Relaxed structures from a DFT study of these cases:
- tetrakis(dimethylamido)hafnium adsorbed on a full inhibitor layer of 3-hexyne (bound by hexyne → C6H9* + H*; 2.6 per nm²) on bare C54-TiSi2(001)
- the reaction Hf(NMe2)4 → C8H23HfN4* + H* (by C-H scission; Hf(NMe2)4 = tetrakis(dimethylamido)hafnium) at a full inhibitor layer of 3-hexyne (bound by hexyne → C6H9* + H*; 2.6 per nm²) on bare C54-TiSi2(001)
- the reaction Hf(NMe2)4 → Hf(NMe2)3* + NMe2* (Hf(NMe2)4 = tetrakis(dimethylamido)hafnium) at a full inhibitor layer of 3-hexyne (bound by hexyne → C6H9* + H*; 2.6 per nm²) on bare C54-TiSi2(001)
- tetrakis(dimethylamido)hafnium adsorbed on a full inhibitor layer of 3-hexyne (bound by hexyne → C6H9* + H*; 2.6 per nm²), less one molecule per cell, on bare C54-TiSi2(001)
- the reaction Hf(NMe2)4 → C8H23HfN4* + H* (by C-H scission; Hf(NMe2)4 = tetrakis(dimethylamido)hafnium) at a full inhibitor layer of 3-hexyne (bound by hexyne → C6H9* + H*; 2.6 per nm²), less one molecule per cell, on bare C54-TiSi2(001)

They can include metastable forms and reference structures, such as a clean host or a free molecule. Learned potentials proposed many of the starting structures, and made any amorphous part.

A slab (C26H54HfN4Si64Ti32), relaxed in r2SCAN+rVV10 with the first 48 atoms held:
181
Lattice="12.5473 0 0 -1.763 12.492 0 0 0 27.5" pbc="T T F"
Si 4.962 0.254 6
Ti 2.242 0.781 6
Si 12.07 1.307 6
Si 9.447 1.816 6
Ti 6.727 2.342 6
Si 4.008 2.869 6
Si 1.384 3.377 6
Ti 11.212 3.904 6
Si 8.493 4.43 6
Si 5.869 4.939 6
Ti 3.15 5.465 6
Si 0.43 5.992 6
Si 10.354 6.5 6
Ti 7.634 7.027 6
Si 4.915 7.553 6
Si 2.292 8.062 6
Ti -0.428 8.588 6
Si 9.4 9.115 6
Si 6.776 9.623 6
Ti 4.057 10.15 6
Si 1.338 10.676 6
Si -1.286 11.184 6
Ti 8.542 11.711 6
Si 5.822 12.238 6
Ti 0 0 8.127
Si 9.828 0.527 8.127
Si 7.204 1.035 8.127
Ti 4.485 1.562 8.127
Si 1.765 2.088 8.127
Si 11.689 2.596 8.127
Ti 8.97 3.123 8.127
Si 6.25 3.65 8.127
Si 3.627 4.158 8.127
Ti 0.907 4.684 8.127
Si 10.735 5.211 8.127
Si 8.112 5.719 8.127
Ti 5.392 6.246 8.127
Si 2.673 6.773 8.127
Si 0.049 7.281 8.127
Ti 9.877 7.808 8.127
Si 7.158 8.334 8.127
Si 4.534 8.842 8.127
Ti 1.815 9.369 8.127
Si -0.905 9.896 8.127
Si 9.019 10.404 8.127
Ti 6.299 10.931 8.127
Si 3.58 11.457 8.127
Si 0.956 11.965 8.127
Si 3.547 0.495 10.209
Ti 10.769 1.533 10.246
Si 9.941 4.148 10.248
Si 4.436 5.203 10.233
Si 1.805 5.732 10.209
Ti 3.605 7.799 10.199
Ti 6.268 0.026 10.296
Si 0.889 1.027 10.332
Si 8.019 2.126 10.319
Si 5.412 2.594 10.305
Ti 2.679 3.114 10.267
Si 0.012 3.618 10.281
Ti 7.194 4.675 10.346
Ti -0.846 6.24 10.266
Si 8.975 6.764 10.305
Si 6.364 7.24 10.314
Si 0.901 8.373 10.29
Si 10.822 8.907 10.28
Ti 8.093 9.343 10.318
Si 5.388 9.906 10.308
Si 2.765 10.355 10.297
Ti 0.033 10.948 10.263
Si 7.234 11.98 10.259
Si 9.823 11.469 10.359
Si 2.989 1.577 12.272
Si 10.377 2.911 12.293
Si 2.175 4.521 12.344
Si -0.324 4.826 12.344
Si 3.957 6.416 12.252
Si 7.635 10.736 12.348
Si 5.404 1.22 12.399
Ti 4.657 3.821 12.44
Ti 9.646 5.539 12.413
Si 6.281 5.86 12.428
Ti 1.389 7.02 12.359
Si 11.348 7.717 12.362
Si 8.947 8.075 12.437
Si 3.363 8.951 12.39
Si 0.337 9.69 12.44
Si 4.802 11.211 12.421
Ti 2.179 11.625 12.398
Si -0.491 12.242 12.427
Si 11.137 0.348 12.518
Ti 8.423 0.79 12.455
Si 8.031 3.506 12.491
Ti 5.917 8.567 12.464
Ti 0.392 2.306 12.615
Ti 10.374 10.275 12.652
H 6.828 9.888 13.487
H 3.137 4.165 13.588
H 5.6 11.997 13.551
C 2.045 8.541 13.705
C 5.913 2.351 13.788
C 7.361 2.358 13.76
C 8.408 6.843 13.76
C 1.611 9.92 13.837
C 6.962 6.84 13.874
H 1.905 6.475 14.35
H 10.258 5.893 14.404
H 8.841 0.928 14.489
H 4.032 2.668 14.625
C 5.062 3.003 14.657
H 5.063 7.167 14.69
C 2.187 10.874 14.653
N 0.269 2.402 14.766
C 6.12 7.406 14.804
C 2.098 7.498 14.795
N 10.204 10.606 14.826
H 1.694 11.837 14.756
C 8.134 1.739 14.885
C 9.345 6.396 14.857
H 10.711 2.439 14.953
H 11.479 4.033 14.984
H 11.112 8.691 14.969
H 8.112 10.916 14.972
H 2.321 2.834 15.081
H 8.614 9.236 15.054
Hf 0.257 0.155 15.215
H 3.121 7.372 15.168
H 3.916 9.74 15.174
H 8.854 2.43 15.331
C 11.58 2.987 15.308
H 1.238 4.207 15.286
H 8.358 4.544 15.337
H -0.359 10.026 15.342
H 9.83 7.228 15.382
C 11.161 9.675 15.449
C 8.885 10.25 15.355
H 6.357 0.694 15.525
C 1.347 3.126 15.454
H 3.446 1.215 15.562
H 0.1 7.498 15.629
C 3.277 10.512 15.616
C 5.408 3.857 15.834
H 6.429 4.226 15.774
H 4.743 4.724 15.89
C 8.766 5.409 15.862
H 3.906 11.364 15.862
H 9.816 0.099 16.029
C 7.266 1.098 15.966
C 1.128 7.643 15.962
C 6.478 8.058 16.105
H 6.128 9.095 16.153
H 7.551 8.061 16.286
N 1.926 0.012 16.395
H 11.588 2.964 16.404
H 1.203 8.628 16.424
H 7.781 0.291 16.483
C 3.159 0.767 16.509
H 1.314 2.952 16.538
H 9.543 5.063 16.547
H 7.966 5.858 16.451
H 10.937 9.531 16.515
H 8.881 10.302 16.453
H 2.89 10.106 16.561
H 6.977 1.842 16.708
H 1.344 6.89 16.723
H 3.989 0.121 16.818
H 5.296 3.306 16.776
N 11.675 0.475 16.914
H 5.999 7.528 16.937
C 10.235 0.43 16.974
H 9.815 1.423 17.196
H 3.077 1.569 17.258
H 0.806 10.71 17.328
C 0.115 11.547 17.496
H -0.887 11.142 17.636
H 8.111 12.239 17.761
H 0.684 1.192 18.147
C 12.159 1.015 18.171
H 11.664 1.971 18.401
H 0.405 12.031 18.437
H 11.934 0.339 19.011

A slab (C18H30Si64Ti32), relaxed in r2SCAN+rVV10 with the first 48 atoms held:
144
Lattice="12.5473 0 0 -1.763 12.492 0 0 0 25" pbc="T T F"
Si 4.962 0.254 6
Ti 2.242 0.781 6
Si 12.07 1.307 6
Si 9.447 1.816 6
Ti 6.727 2.342 6
Si 4.008 2.869 6
Si 1.384 3.377 6
Ti 11.212 3.904 6
Si 8.493 4.43 6
Si 5.869 4.939 6
Ti 3.15 5.465 6
Si 0.43 5.992 6
Si 10.354 6.5 6
Ti 7.634 7.027 6
Si 4.915 7.553 6
Si 2.292 8.062 6
Ti -0.428 8.588 6
Si 9.4 9.115 6
Si 6.776 9.623 6
Ti 4.057 10.15 6
Si 1.338 10.676 6
Si -1.286 11.184 6
Ti 8.542 11.711 6
Si 5.822 12.238 6
Ti 0 0 8.127
Si 9.828 0.527 8.127
Si 7.204 1.035 8.127
Ti 4.485 1.562 8.127
Si 1.765 2.088 8.127
Si 11.689 2.596 8.127
Ti 8.97 3.123 8.127
Si 6.25 3.65 8.127
Si 3.627 4.158 8.127
Ti 0.907 4.684 8.127
Si 10.735 5.211 8.127
Si 8.112 5.719 8.127
Ti 5.392 6.246 8.127
Si 2.673 6.773 8.127
Si 0.049 7.281 8.127
Ti 9.877 7.808 8.127
Si 7.158 8.334 8.127
Si 4.534 8.842 8.127
Ti 1.815 9.369 8.127
Si -0.905 9.896 8.127
Si 9.019 10.404 8.127
Ti 6.299 10.931 8.127
Si 3.58 11.457 8.127
Si 0.956 11.965 8.127
Si 3.554 0.503 10.221
Si 0.901 1.022 10.228
Si 1.821 5.731 10.238
Ti 3.606 7.798 10.243
Si 10.853 8.832 10.248
Si 9.842 11.462 10.233
Ti 6.28 0.026 10.3
Ti 10.762 1.561 10.295
Si 8.01 2.13 10.324
Si 5.4 2.594 10.34
Ti 2.656 3.121 10.297
Si -0.004 3.679 10.26
Si 9.936 4.183 10.259
Si 4.433 5.189 10.264
Ti -0.849 6.245 10.253
Si 8.945 6.781 10.297
Si 6.352 7.23 10.328
Si 0.92 8.346 10.288
Ti 8.107 9.345 10.307
Si 5.383 9.899 10.319
Si 2.76 10.35 10.321
Ti 0.031 10.924 10.264
Si 7.216 11.961 10.267
Ti 7.206 4.674 10.361
Si 3.011 1.596 12.288
Ti 0.413 2.304 12.345
Si 3.964 6.383 12.303
Ti 10.375 10.196 12.328
Si -0.582 12.312 12.302
Si 11.224 0.139 12.37
Ti 8.446 0.734 12.407
Si 5.422 1.19 12.42
Si 10.478 3.066 12.406
Si 2.159 4.496 12.418
Si -0.352 4.871 12.392
Ti 9.588 5.558 12.4
Ti 1.39 7.052 12.401
Si 11.339 7.652 12.387
Si 8.953 8.123 12.407
Si 7.662 10.699 12.394
Si 4.782 11.225 12.437
Ti 2.125 11.636 12.402
Si 8.09 3.445 12.475
Ti 4.67 3.811 12.522
Si 6.341 5.843 12.458
Ti 5.931 8.553 12.481
Si 3.378 9.009 12.455
Si 0.311 9.627 12.47
H 6.93 9.884 13.557
H 5.607 12.006 13.558
H 3.07 4.048 13.683
C 2.014 8.686 13.745
C 6.064 2.232 13.85
C 7.511 2.351 13.855
C 6.962 6.907 13.894
C 8.39 7.11 13.866
C 1.464 10.034 13.887
H 1.738 6.622 14.42
C 5.162 2.8 14.741
C 1.837 11.072 14.719
H 4.169 2.357 14.787
H 5.038 6.955 14.754
C 6.021 7.42 14.779
C 1.956 7.653 14.844
H 1.186 11.947 14.773
H 10.205 7.507 14.936
H 9.337 2.404 14.981
C 8.261 2.34 15.185
C 9.174 7.216 15.167
H 9.648 5.094 15.309
H 2.941 7.487 15.296
H -0.077 8.086 15.445
H 8.307 0.184 15.532
H 6.247 4.477 15.549
H 3.605 10.162 15.507
H 8.025 3.226 15.782
H 8.781 7.993 15.828
H 6.986 9.089 15.771
C 2.901 10.956 15.768
C 5.508 3.738 15.861
C 9.195 5.886 15.918
C 0.898 7.926 15.908
H 3.461 11.888 15.859
C 7.979 1.1 16.032
C 6.277 8.286 15.979
H 6.909 0.997 16.226
H 4.618 4.28 16.187
H 8.182 5.563 16.169
H 5.346 8.749 16.314
H 1.149 8.818 16.481
H 0.818 7.082 16.596
H 5.91 3.209 16.735
H 9.771 5.961 16.844
H 6.671 7.706 16.824
H 2.485 10.725 16.757
H 8.496 1.166 16.993

A slab (C26H54HfN4Si64Ti32), relaxed in r2SCAN+rVV10 with the first 48 atoms held:
181
Lattice="12.5473 0 0 -1.763 12.492 0 0 0 27.5" pbc="T T F"
Si 4.962 0.254 6
Ti 2.242 0.781 6
Si 12.07 1.307 6
Si 9.447 1.816 6
Ti 6.727 2.342 6
Si 4.008 2.869 6
Si 1.384 3.377 6
Ti 11.212 3.904 6
Si 8.493 4.43 6
Si 5.869 4.939 6
Ti 3.15 5.465 6
Si 0.43 5.992 6
Si 10.354 6.5 6
Ti 7.634 7.027 6
Si 4.915 7.553 6
Si 2.292 8.062 6
Ti -0.428 8.588 6
Si 9.4 9.115 6
Si 6.776 9.623 6
Ti 4.057 10.15 6
Si 1.338 10.676 6
Si -1.286 11.184 6
Ti 8.542 11.711 6
Si 5.822 12.238 6
Ti 0 0 8.127
Si 9.828 0.527 8.127
Si 7.204 1.035 8.127
Ti 4.485 1.562 8.127
Si 1.765 2.088 8.127
Si 11.689 2.596 8.127
Ti 8.97 3.123 8.127
Si 6.25 3.65 8.127
Si 3.627 4.158 8.127
Ti 0.907 4.684 8.127
Si 10.735 5.211 8.127
Si 8.112 5.719 8.127
Ti 5.392 6.246 8.127
Si 2.673 6.773 8.127
Si 0.049 7.281 8.127
Ti 9.877 7.808 8.127
Si 7.158 8.334 8.127
Si 4.534 8.842 8.127
Ti 1.815 9.369 8.127
Si -0.905 9.896 8.127
Si 9.019 10.404 8.127
Ti 6.299 10.931 8.127
Si 3.58 11.457 8.127
Si 0.956 11.965 8.127
Si 3.547 0.5 10.21
Si 1.818 5.744 10.218
Ti -0.85 6.253 10.225
Ti 3.611 7.802 10.23
Si 9.84 11.465 10.243
Ti 6.286 0.016 10.287
Si 0.863 1.058 10.269
Si 8.011 2.124 10.347
Si 5.408 2.589 10.326
Ti 2.661 3.123 10.294
Si -0.006 3.667 10.292
Si 9.957 4.181 10.253
Si 4.442 5.186 10.252
Si 8.963 6.771 10.293
Si 6.354 7.222 10.31
Si 0.915 8.351 10.282
Si 10.851 8.844 10.264
Ti 8.109 9.328 10.272
Si 5.388 9.898 10.322
Si 2.752 10.353 10.321
Ti 0.014 10.931 10.265
Si 7.23 11.939 10.29
Ti 10.752 1.577 10.368
Ti 7.219 4.661 10.357
Si 3.014 1.581 12.268
Si -0.358 4.98 12.345
Si 3.988 6.393 12.279
Si -0.591 12.325 12.3
Ti 8.442 0.723 12.436
Si 5.453 1.18 12.387
Si 2.19 4.55 12.366
Ti 9.583 5.557 12.398
Si 6.355 5.827 12.437
Ti 1.407 7.051 12.388
Si 11.344 7.601 12.4
Si 8.965 8.137 12.401
Si 3.392 9.016 12.443
Ti 10.373 10.214 12.37
Si 7.729 10.609 12.365
Si 4.744 11.234 12.437
Ti 2.114 11.645 12.405
Si 11.042 0.12 12.462
Si 10.544 3.093 12.494
Si 8.143 3.42 12.515
Ti 4.665 3.804 12.494
Ti 5.929 8.519 12.452
Si 0.321 9.61 12.455
Ti 0.406 2.31 12.557
H 6.903 9.867 13.515
H 3.125 4.085 13.623
H 5.637 11.932 13.563
H 9.96 0.579 13.65
C 2.026 8.679 13.724
C 6.015 2.261 13.823
C 7.446 2.419 13.912
C 6.945 6.901 13.878
C 8.367 7.127 13.854
C 1.473 10.026 13.873
C 11.474 2.679 14.421
H 1.796 6.616 14.413
H 9.97 10.169 14.498
N 0.377 2.48 14.645
H 4.094 2.256 14.714
C 5.042 2.789 14.679
H 5.018 6.894 14.734
C 1.914 11.041 14.71
H 10.859 1.844 14.805
C 5.99 7.38 14.768
C 1.981 7.654 14.832
H 1.293 11.93 14.846
H 11.131 3.618 14.862
H 10.174 7.495 14.946
H -0.956 10.871 14.953
H 9.135 2.513 15.228
H 0.589 4.522 15.202
C 9.125 7.268 15.168
C 8.049 2.475 15.308
H 2.067 3.547 15.312
H 2.965 7.521 15.298
H 3.755 10.104 15.261
C 10.6 10.603 15.323
H 9.466 5.141 15.431
H -0.075 8.001 15.406
C 0.988 3.537 15.466
H 5.986 4.539 15.525
H 7.958 11.063 15.498
H 7.946 0.341 15.693
C 3.057 10.843 15.664
H 7.768 3.392 15.834
C 5.273 3.76 15.803
H 8.756 8.105 15.77
H 6.876 9.088 15.762
H 3.608 11.772 15.817
C 0.904 7.911 15.882
N 9.917 11.71 15.933
C 9.06 5.988 15.997
C 6.221 8.243 15.976
H 10.721 9.757 16.017
H 4.337 4.262 16.064
Hf 0.014 1.03 16.217
C 7.651 1.278 16.169
H 6.569 1.244 16.314
H 8.028 5.734 16.25
H 5.273 8.647 16.338
H 1.102 8.839 16.421
C 8.588 11.324 16.363
H 0.788 3.397 16.552
H 0.862 7.093 16.604
H 2.881 2.16 16.738
H 5.647 3.274 16.716
H 2.737 10.483 16.652
H 6.67 7.68 16.806
H 3.824 0.685 16.929
H 10.743 3.632 16.903
H 9.629 6.084 16.926
H 8.103 12.14 16.897
H 8.624 10.443 17.024
N 1.731 0.432 17.131
H 8.122 1.329 17.155
C 2.938 1.223 17.293
H 0.924 11.093 17.574
N 11.392 1.79 17.691
C 10.695 3.051 17.823
H -0.832 11.091 17.79
C 0.068 11.697 17.902
H 9.632 2.901 18.06
H 3.115 1.472 18.35
H 11.125 3.663 18.631
H 11.845 0.075 18.832
C 11.343 1.04 18.934
H 0.208 11.91 18.972
H 10.303 0.84 19.231
H 11.825 1.584 19.759

A slab (C18H30Si64Ti32), relaxed in r2SCAN+rVV10 with the first 48 atoms held:
144
Lattice="12.5473 0 0 -1.763 12.492 0 0 0 25" pbc="T T F"
Si 4.962 0.254 6
Ti 2.242 0.781 6
Si 12.07 1.307 6
Si 9.447 1.816 6
Ti 6.727 2.342 6
Si 4.008 2.869 6
Si 1.384 3.377 6
Ti 11.212 3.904 6
Si 8.493 4.43 6
Si 5.869 4.939 6
Ti 3.15 5.465 6
Si 0.43 5.992 6
Si 10.354 6.5 6
Ti 7.634 7.027 6
Si 4.915 7.553 6
Si 2.292 8.062 6
Ti -0.428 8.588 6
Si 9.4 9.115 6
Si 6.776 9.623 6
Ti 4.057 10.15 6
Si 1.338 10.676 6
Si -1.286 11.184 6
Ti 8.542 11.711 6
Si 5.822 12.238 6
Ti 0 0 8.127
Si 9.828 0.527 8.127
Si 7.204 1.035 8.127
Ti 4.485 1.562 8.127
Si 1.765 2.088 8.127
Si 11.689 2.596 8.127
Ti 8.97 3.123 8.127
Si 6.25 3.65 8.127
Si 3.627 4.158 8.127
Ti 0.907 4.684 8.127
Si 10.735 5.211 8.127
Si 8.112 5.719 8.127
Ti 5.392 6.246 8.127
Si 2.673 6.773 8.127
Si 0.049 7.281 8.127
Ti 9.877 7.808 8.127
Si 7.158 8.334 8.127
Si 4.534 8.842 8.127
Ti 1.815 9.369 8.127
Si -0.905 9.896 8.127
Si 9.019 10.404 8.127
Ti 6.299 10.931 8.127
Si 3.58 11.457 8.127
Si 0.956 11.965 8.127
Si 3.554 0.501 10.22
Si 0.901 1.021 10.228
Si 1.822 5.731 10.237
Ti 3.608 7.798 10.243
Si 10.851 8.833 10.248
Si 9.841 11.462 10.234
Ti 6.28 0.024 10.297
Ti 10.763 1.563 10.296
Si 8.01 2.128 10.324
Si 5.401 2.591 10.339
Ti 2.659 3.119 10.298
Si -0.003 3.679 10.26
Si 9.936 4.182 10.262
Si 4.435 5.187 10.263
Ti -0.849 6.245 10.253
Si 8.945 6.78 10.297
Si 6.353 7.227 10.327
Si 0.923 8.345 10.288
Ti 8.106 9.345 10.305
Si 5.383 9.9 10.32
Si 2.76 10.349 10.321
Ti 0.03 10.923 10.264
Si 7.215 11.963 10.268
Ti 7.207 4.673 10.358
Si 3.008 1.588 12.286
Ti 0.403 2.3 12.346
Si 3.966 6.381 12.3
Ti 10.376 10.197 12.329
Si -0.586 12.315 12.302
Si 11.216 0.14 12.375
Ti 8.449 0.735 12.408
Si 5.426 1.185 12.418
Si 10.475 3.067 12.415
Si 2.162 4.495 12.415
Si -0.352 4.869 12.388
Ti 9.588 5.56 12.402
Ti 1.387 7.047 12.4
Si 11.336 7.655 12.385
Si 8.953 8.126 12.409
Si 7.657 10.699 12.393
Si 4.776 11.226 12.44
Ti 2.123 11.634 12.402
Si 8.09 3.444 12.47
Ti 4.671 3.808 12.517
Si 6.345 5.839 12.457
Ti 5.933 8.547 12.477
Si 3.38 9.008 12.458
Si 0.311 9.622 12.466
H 6.925 9.88 13.555
H 5.609 12.003 13.555
H 3.084 4.05 13.679
C 2.017 8.682 13.746
C 6.063 2.226 13.851
C 7.509 2.364 13.857
C 6.958 6.906 13.894
C 8.383 7.12 13.869
C 1.46 10.028 13.886
H 1.75 6.617 14.42
C 5.153 2.779 14.742
C 1.824 11.066 14.721
H 4.166 2.323 14.784
H 5.034 6.935 14.753
C 6.012 7.408 14.78
C 1.963 7.648 14.845
H 1.169 11.938 14.771
H 10.197 7.505 14.948
H 9.332 2.463 14.982
C 8.259 2.359 15.185
C 9.16 7.234 15.174
H 2.949 7.487 15.296
H 9.596 5.107 15.358
H -0.073 8.068 15.445
H 8.393 0.201 15.493
H 3.593 10.165 15.517
H 6.218 4.468 15.551
H 7.992 3.224 15.799
H 8.773 8.029 15.818
H 6.948 9.098 15.767
C 2.883 10.955 15.774
C 5.481 3.725 15.86
C 9.151 5.917 15.948
C 0.904 7.916 15.909
H 3.438 11.891 15.869
C 8.024 1.093 16.009
C 6.259 8.28 15.978
H 6.958 0.942 16.194
H 4.582 4.262 16.172
H 8.129 5.615 16.193
H 5.32 8.722 16.318
H 1.148 8.812 16.479
H 0.83 7.074 16.599
H 5.877 3.206 16.742
H 6.67 7.708 16.821
H 2.464 10.724 16.762
H 9.716 5.999 16.88
H 8.533 1.159 16.973

A slab (C26H54HfN4Si64Ti32), relaxed in r2SCAN+rVV10 with the first 48 atoms held:
181
Lattice="12.5473 0 0 -1.763 12.492 0 0 0 27.5" pbc="T T F"
Si 4.962 0.254 6
Ti 2.242 0.781 6
Si 12.07 1.307 6
Si 9.447 1.816 6
Ti 6.727 2.342 6
Si 4.008 2.869 6
Si 1.384 3.377 6
Ti 11.212 3.904 6
Si 8.493 4.43 6
Si 5.869 4.939 6
Ti 3.15 5.465 6
Si 0.43 5.992 6
Si 10.354 6.5 6
Ti 7.634 7.027 6
Si 4.915 7.553 6
Si 2.292 8.062 6
Ti -0.428 8.588 6
Si 9.4 9.115 6
Si 6.776 9.623 6
Ti 4.057 10.15 6
Si 1.338 10.676 6
Si -1.286 11.184 6
Ti 8.542 11.711 6
Si 5.822 12.238 6
Ti 0 0 8.127
Si 9.828 0.527 8.127
Si 7.204 1.035 8.127
Ti 4.485 1.562 8.127
Si 1.765 2.088 8.127
Si 11.689 2.596 8.127
Ti 8.97 3.123 8.127
Si 6.25 3.65 8.127
Si 3.627 4.158 8.127
Ti 0.907 4.684 8.127
Si 10.735 5.211 8.127
Si 8.112 5.719 8.127
Ti 5.392 6.246 8.127
Si 2.673 6.773 8.127
Si 0.049 7.281 8.127
Ti 9.877 7.808 8.127
Si 7.158 8.334 8.127
Si 4.534 8.842 8.127
Ti 1.815 9.369 8.127
Si -0.905 9.896 8.127
Si 9.019 10.404 8.127
Ti 6.299 10.931 8.127
Si 3.58 11.457 8.127
Si 0.956 11.965 8.127
Si 3.546 0.502 10.223
Si 9.953 4.151 10.241
Si 4.436 5.191 10.232
Si 1.802 5.735 10.224
Ti 3.615 7.791 10.207
Ti 0.048 10.933 10.236
Si 7.245 11.963 10.247
Ti 6.264 0.016 10.305
Si 0.89 1.006 10.302
Ti 10.764 1.558 10.333
Si 8.005 2.101 10.318
Si 5.41 2.591 10.325
Ti 2.67 3.116 10.26
Si 0.002 3.626 10.252
Ti -0.852 6.251 10.276
Si 8.971 6.766 10.289
Si 6.366 7.233 10.309
Si 0.901 8.371 10.317
Si 10.843 8.907 10.258
Ti 8.107 9.331 10.322
Si 5.384 9.883 10.286
Si 2.764 10.342 10.301
Si 9.844 11.453 10.323
Ti 7.216 4.65 10.354
Si 2.983 1.623 12.281
Si -0.34 4.819 12.291
Si 3.956 6.387 12.256
Si 7.56 10.696 12.345
Si 11.196 0.188 12.414
Ti 8.405 0.713 12.438
Si 5.365 1.224 12.439
Si 2.16 4.482 12.354
Ti 9.62 5.524 12.369
Si 6.309 5.852 12.407
Ti 1.359 6.988 12.436
Si 11.392 7.7 12.377
Si 8.985 8.051 12.423
Si 3.368 8.947 12.405
Si 0.342 9.722 12.411
Si 4.83 11.165 12.391
Ti 2.187 11.617 12.407
Si -0.45 12.208 12.395
Ti 0.385 2.269 12.537
Si 10.467 2.975 12.524
Si 8.106 3.412 12.473
Ti 4.65 3.822 12.465
Ti 5.914 8.545 12.461
Ti 10.395 10.232 12.61
H 6.842 9.811 13.521
H 5.563 11.98 13.545
H 3.032 4.073 13.625
H -0.205 7.128 13.595
C 7.377 2.258 13.732
C 8.432 6.818 13.742
C 5.932 2.358 13.803
C 2.092 8.519 13.753
C 1.653 9.893 13.83
C 6.99 6.815 13.871
H 10.31 5.881 14.318
C 11.221 2.583 14.364
H 8.853 0.841 14.48
H 2.144 6.501 14.507
N 0.12 2.348 14.573
H 4.11 2.879 14.697
C 5.173 3.082 14.695
H 5.093 7.112 14.691
C 2.149 10.868 14.672
H 10.64 1.756 14.782
C 9.416 6.393 14.806
C 6.148 7.352 14.815
N 10.237 10.562 14.806
H 1.595 11.797 14.767
C 8.124 1.63 14.872
H 10.93 3.506 14.885
C 2.239 7.548 14.905
H 8.715 9.116 15.047
H 8.135 10.767 14.951
Hf 0.181 0.155 15.12
H 2.913 1.592 15.062
H 11.28 8.731 15.113
H 0.41 4.35 15.183
H 4.057 10.038 15.178
H 9.926 7.238 15.284
H 3.265 7.554 15.294
C 8.941 10.145 15.339
H 6.384 0.471 15.375
H 8.814 2.319 15.37
H 8.541 4.514 15.375
H -0.289 10.164 15.35
C 0.684 3.336 15.502
H 1.769 3.285 15.505
C -1.291 9.756 15.499
H 0.246 7.385 15.742
C 3.224 10.554 15.671
H 6.723 4.055 15.814
C 7.222 0.936 15.888
C 5.651 3.893 15.854
H 5.166 4.874 15.875
C 8.905 5.421 15.859
H 3.967 0.657 16.115
C 2.981 1.136 16.051
C 1.248 7.672 16.06
C 6.499 7.985 16.126
H 3.616 11.451 16.144
H 8.017 12.398 16.093
N 1.893 0.205 16.223
H 6.094 8.999 16.209
H 7.573 8.04 16.289
H 7.75 0.164 16.445
H 8.089 5.848 16.442
H 1.199 8.691 16.443
H 8.932 10.206 16.437
H 0.313 3.18 16.521
H 9.71 5.144 16.545
H 2.878 9.893 16.474
H 6.824 1.656 16.604
H 11.048 9.699 16.577
H 2.964 1.933 16.812
H 5.413 3.399 16.805
N 11.648 0.478 16.858
H 1.545 7.012 16.878
C 10.222 0.312 16.998
H 6.063 7.408 16.952
H 9.728 1.274 17.207
H 1.111 11.112 17.228
C 0.338 11.872 17.4
H -0.581 11.365 17.694
H 8.199 12.126 17.828
H 0.649 1.356 17.993
C 12.141 1.107 18.07
H 11.588 2.036 18.278
H 0.665 12.485 18.251
H 11.999 0.456 18.947
